Relaxed surfaces of CuGaTe2 (I-42d)

Miller indices refer to the conventional cell with roughly a = 6.0 Å, c = 12.0 Å. A slab's termination, or an adsorbate's site, needn't be the most stable one. Unless it was free, the lattice is the bulk crystal's, which may come from another functional.

A (110) slab with CO added as an adsorbate (CCu4Ga4OTe8), relaxed in RPBE with the first 8 atoms held:
18
Lattice="7.5507 0 0 -2.5019 7.1242 0 0 0 20.9114" pbc="T T F"
Te 2.512 6.197 5.63
Te 0.041 2.661 5.845
Ga 7.204 0.098 6.525
Cu 2.284 3.812 6.476
Cu 1.523 7.018 7.923
Te 3.839 2.548 8.081
Ga -1.174 3.508 8.095
Te -1.049 6.222 8.223
Te 2.724 6.208 10.188
Te 0.057 2.568 10.338
Ga 2.609 3.491 10.313
Cu -2.259 7.049 10.443
Ga 3.411 0.057 11.881
Cu -1.171 3.488 12.506
Te 3.802 2.611 12.552
Te -1.287 6.136 12.694
C -0.421 2.856 14.101
O -0.026 2.59 15.147

A (110) slab with CO added as an adsorbate (CCu4Ga4OTe8), relaxed in RPBE with the first 8 atoms held:
18
Lattice="7.5507 0 0 -2.5019 7.1242 0 0 0 20.9114" pbc="T T F"
Te 2.512 6.197 5.63
Te 0.041 2.661 5.845
Ga 7.204 0.098 6.525
Cu 2.284 3.812 6.476
Cu 1.523 7.018 7.923
Te 3.839 2.548 8.081
Ga -1.174 3.508 8.095
Te -1.049 6.222 8.223
Te 2.708 6.214 10.173
Te 0.065 2.541 10.332
Ga 2.604 3.499 10.314
Cu -2.303 6.998 10.458
Cu 6.091 3.846 11.928
Ga 3.548 0.082 12.024
Te 3.846 2.704 12.573
Te -1.263 6.239 12.747
C 2.175 6.526 14.166
O 2.328 6.266 15.265
